Relaxed surfaces of Pt (Fm-3m)

Miller indices refer to the conventional cell with roughly a = 3.9 Å. A slab's termination, or an adsorbate's site, needn't be the most stable one. Unless it was free, the lattice is the bulk crystal's, which may come from another functional.

A (111) slab with O added as an adsorbate (OPt28), relaxed in r2SCAN with the first 14 atoms held:
29
Lattice="-1.393 7.2383 0 -6.9651 2.4128 0 0 0 21.0444" pbc="T T F"
Pt 0 0 5.853
Pt -4.179 2.413 5.853
Pt -1.393 2.413 5.853
Pt -5.572 4.826 5.853
Pt -2.786 4.826 5.853
Pt -6.965 7.238 5.853
Pt -4.179 7.238 5.853
Pt -2.786 1.609 8.145
Pt -6.965 4.021 8.145
Pt -4.179 4.021 8.145
Pt -1.393 4.021 8.145
Pt -5.572 6.434 8.145
Pt -2.786 6.434 8.145
Pt -6.965 8.847 8.145
Pt -1.399 0.804 10.401
Pt -5.6 3.187 10.42
Pt -2.798 3.256 10.42
Pt -6.965 5.63 10.369
Pt -4.177 5.625 10.401
Pt -1.39 5.634 10.401
Pt -5.532 8.033 10.42
Pt -4.18 2.412 12.698
Pt -1.385 2.412 12.654
Pt -5.576 4.833 12.654
Pt -6.97 7.23 12.654
Pt -6.879 2.475 12.755
Pt -2.775 4.719 12.756
Pt -4.277 7.281 12.755
O -2.786 6.434 13.821

A (111) slab with O added as an adsorbate (OPt28), relaxed in r2SCAN with the first 14 atoms held:
29
Lattice="-1.393 7.2383 0 -6.9651 2.4128 0 0 0 21.0444" pbc="T T F"
Pt 0 0 5.853
Pt -4.179 2.413 5.853
Pt -1.393 2.413 5.853
Pt -5.572 4.826 5.853
Pt -2.786 4.826 5.853
Pt -6.965 7.238 5.853
Pt -4.179 7.238 5.853
Pt -2.786 1.609 8.145
Pt -6.965 4.021 8.145
Pt -4.179 4.021 8.145
Pt -1.393 4.021 8.145
Pt -5.572 6.434 8.145
Pt -2.786 6.434 8.145
Pt -6.965 8.847 8.145
Pt -1.393 0.804 10.417
Pt -5.577 3.209 10.396
Pt -2.776 3.217 10.396
Pt -6.994 5.624 10.405
Pt -4.184 5.639 10.396
Pt -1.384 5.657 10.405
Pt -5.553 8.021 10.405
Pt -4.194 2.425 12.661
Pt -5.554 4.832 12.661
Pt -2.789 4.806 12.661
Pt -6.965 7.238 12.675
Pt -1.39 2.489 12.799
Pt -4.247 7.203 12.799
Pt -8.293 9.61 12.799
O -1.393 0.804 13.909
